Relaxed surfaces of RuB2 (R-3m)

Miller indices refer to the conventional cell with roughly a = 2.9 Å, c = 11.0 Å. A slab's termination, or an adsorbate's site, needn't be the most stable one. Unless it was free, the lattice is the bulk crystal's, which may come from another functional.

A (10-11) slab with H added as an adsorbate (40 B, 1 H and 20 Ru atoms), relaxed in r2SCAN with the first 30 atoms held:
61
Lattice="0 7.5389 0 -7.2381 3.7695 0 0 0 22.72" pbc="T T F"
B -2.895 2.186 6.094
B 0 2.186 6.094
B -4.343 5.955 6.094
B -1.448 5.955 6.094
B -5.79 9.725 6.094
Ru -4.343 3.71 6.568
Ru -1.448 3.71 6.568
Ru -5.79 7.48 6.568
Ru -2.895 7.48 6.568
Ru 0 7.48 6.568
B -1.448 1.57 6.698
B -5.79 5.34 6.698
B -2.895 5.34 6.698
B 0 5.34 6.698
B -4.343 9.109 6.698
B -4.343 2.668 8.388
B -1.448 2.668 8.388
B -5.79 6.437 8.388
B -2.895 6.437 8.388
B 0 6.437 8.388
Ru -5.79 4.313 8.925
Ru -2.895 4.313 8.925
Ru 0 4.313 8.925
Ru -4.343 8.082 8.925
Ru -1.448 8.082 8.925
B -2.895 2.176 9.365
B 0 2.176 9.365
B -4.343 5.945 9.365
B -1.448 5.945 9.365
B -5.79 9.715 9.365
B -2.89 3.258 10.844
B -4.348 7.028 10.844
B -5.81 3.258 10.868
B 0 3.269 10.856
B -1.428 7.027 10.868
Ru 0 1.149 11.259
Ru -4.37 4.888 11.301
Ru -1.442 4.888 11.306
Ru -5.796 8.657 11.306
Ru -2.868 8.657 11.301
B -4.34 2.754 11.81
B -2.898 6.523 11.81
B 0 6.519 11.848
B -1.433 2.773 11.851
B -5.805 6.543 11.851
B -4.351 3.858 13.415
B -1.387 3.863 13.445
B -5.851 7.633 13.445
B -2.887 7.627 13.415
Ru -2.894 5.481 13.628
Ru -4.344 9.251 13.628
Ru -1.474 1.722 13.667
Ru -5.764 5.491 13.667
Ru 0 5.605 13.689
B -2.874 3.24 14.058
B -4.365 7.009 14.058
B -5.772 3.299 14.16
B -1.466 7.069 14.16
B 0 0.213 14.39
B 0 3.338 14.396
H 0 3.494 15.583

A (10-11) slab with H added as an adsorbate (40 B, 1 H and 20 Ru atoms), relaxed in r2SCAN with the first 30 atoms held:
61
Lattice="0 7.5389 0 -7.2381 3.7695 0 0 0 22.72" pbc="T T F"
B -2.895 2.186 6.094
B 0 2.186 6.094
B -4.343 5.955 6.094
B -1.448 5.955 6.094
B -5.79 9.725 6.094
Ru -4.343 3.71 6.568
Ru -1.448 3.71 6.568
Ru -5.79 7.48 6.568
Ru -2.895 7.48 6.568
Ru 0 7.48 6.568
B -1.448 1.57 6.698
B -5.79 5.34 6.698
B -2.895 5.34 6.698
B 0 5.34 6.698
B -4.343 9.109 6.698
B -4.343 2.668 8.388
B -1.448 2.668 8.388
B -5.79 6.437 8.388
B -2.895 6.437 8.388
B 0 6.437 8.388
Ru -5.79 4.313 8.925
Ru -2.895 4.313 8.925
Ru 0 4.313 8.925
Ru -4.343 8.082 8.925
Ru -1.448 8.082 8.925
B -2.895 2.176 9.365
B 0 2.176 9.365
B -4.343 5.945 9.365
B -1.448 5.945 9.365
B -5.79 9.715 9.365
B 0 3.253 10.837
B -5.765 3.26 10.862
B -2.913 3.273 10.871
B -4.325 7.042 10.871
B -1.473 7.03 10.862
Ru -4.346 4.913 11.247
Ru -2.892 8.682 11.247
Ru 0 1.114 11.301
Ru -1.461 4.889 11.32
Ru -5.777 8.659 11.32
B -4.334 2.738 11.842
B -1.454 2.756 11.819
B -5.784 6.525 11.819
B -2.904 6.507 11.842
B 0 6.536 11.785
B 0 0.067 13.341
B -1.475 3.855 13.401
B -5.763 7.625 13.401
Ru -1.423 1.724 13.665
Ru 0 5.435 13.679
Ru -5.815 5.493 13.665
Ru -2.863 5.539 13.698
Ru -4.375 9.309 13.698
B 0 3.22 14.088
B -5.803 3.289 14.084
B -1.435 7.058 14.084
B -2.874 3.266 14.155
B -4.364 7.036 14.155
B -4.34 3.95 14.311
B -2.898 7.72 14.311
H 0 5.494 15.296

A (10-11) slab with S added as an adsorbate (40 B, 20 Ru and 1 S atoms), relaxed in r2SCAN with the first 30 atoms held:
61
Lattice="0 7.5389 0 -7.2381 3.7695 0 0 0 22.72" pbc="T T F"
B -2.895 2.186 6.094
B 0 2.186 6.094
B -4.343 5.955 6.094
B -1.448 5.955 6.094
B -5.79 9.725 6.094
Ru -4.343 3.71 6.568
Ru -1.448 3.71 6.568
Ru -5.79 7.48 6.568
Ru -2.895 7.48 6.568
Ru 0 7.48 6.568
B -1.448 1.57 6.698
B -5.79 5.34 6.698
B -2.895 5.34 6.698
B 0 5.34 6.698
B -4.343 9.109 6.698
B -4.343 2.668 8.388
B -1.448 2.668 8.388
B -5.79 6.437 8.388
B -2.895 6.437 8.388
B 0 6.437 8.388
Ru -5.79 4.313 8.925
Ru -2.895 4.313 8.925
Ru 0 4.313 8.925
Ru -4.343 8.082 8.925
Ru -1.448 8.082 8.925
B -2.895 2.176 9.365
B 0 2.176 9.365
B -4.343 5.945 9.365
B -1.448 5.945 9.365
B -5.79 9.715 9.365
B -0.003 3.253 10.848
B -4.34 7.023 10.848
B -5.79 3.246 10.852
B -2.893 3.261 10.854
B -1.45 7.031 10.854
Ru -0.001 1.118 11.302
Ru -4.342 4.887 11.302
Ru -1.434 4.896 11.32
Ru -5.79 8.65 11.304
Ru -2.909 8.666 11.32
B -4.339 2.779 11.841
B -1.45 2.767 11.833
B -5.791 6.521 11.815
B -2.893 6.537 11.833
B -0.003 6.549 11.841
B -7.221 3.857 13.42
B -4.36 3.857 13.42
B -5.791 7.612 13.375
B -1.439 3.876 13.524
B -2.904 7.646 13.525
Ru -1.431 1.727 13.654
Ru -5.791 5.524 13.676
Ru -2.912 5.496 13.655
Ru -7.21 9.239 13.7
Ru -4.37 9.239 13.7
B -2.9 3.269 14.077
B -7.226 7.018 14.118
B -4.355 7.018 14.118
B -1.443 7.038 14.077
B -5.791 3.37 14.301
S -5.79 9.701 15.634

A (10-11) slab (40 B and 20 Ru atoms), relaxed in r2SCAN with the first 30 atoms held:
60
Lattice="0 7.5389 0 -7.2381 3.7695 0 0 0 22.72" pbc="T T F"
B -2.895 2.186 6.094
B 0 2.186 6.094
B -4.343 5.955 6.094
B -1.448 5.955 6.094
B -5.79 9.725 6.094
Ru -4.343 3.71 6.568
Ru -1.448 3.71 6.568
Ru -5.79 7.48 6.568
Ru -2.895 7.48 6.568
Ru 0 7.48 6.568
B -1.448 1.57 6.698
B -5.79 5.34 6.698
B -2.895 5.34 6.698
B 0 5.34 6.698
B -4.343 9.109 6.698
B -4.343 2.668 8.388
B -1.448 2.668 8.388
B -5.79 6.437 8.388
B -2.895 6.437 8.388
B 0 6.437 8.388
Ru -5.79 4.313 8.925
Ru -2.895 4.313 8.925
Ru 0 4.313 8.925
Ru -4.343 8.082 8.925
Ru -1.448 8.082 8.925
B -2.895 2.176 9.365
B 0 2.176 9.365
B -4.343 5.945 9.365
B -1.448 5.945 9.365
B -5.79 9.715 9.365
B -5.79 3.259 10.84
B -2.877 3.272 10.873
B -0.02 3.264 10.863
B -4.323 7.033 10.863
B -1.466 7.041 10.873
Ru -0.029 1.123 11.299
Ru -4.314 4.893 11.299
Ru -1.452 4.914 11.25
Ru -5.79 8.658 11.312
Ru -2.891 8.683 11.25
B -1.456 2.737 11.841
B -4.334 2.765 11.817
B -5.791 6.512 11.793
B -2.887 6.507 11.841
B -0.008 6.535 11.817
B -5.791 7.622 13.348
B -0.016 0.108 13.428
B -4.327 3.877 13.428
Ru -5.791 5.489 13.621
Ru -1.404 1.797 13.717
Ru -2.938 5.566 13.717
Ru -7.202 9.273 13.657
Ru -4.379 9.273 13.657
B -5.791 3.229 14.091
B -2.908 3.292 14.133
B -7.204 7.064 14.137
B -4.377 7.064 14.137
B -1.434 7.061 14.133
B -1.44 3.976 14.284
B -2.903 7.745 14.285
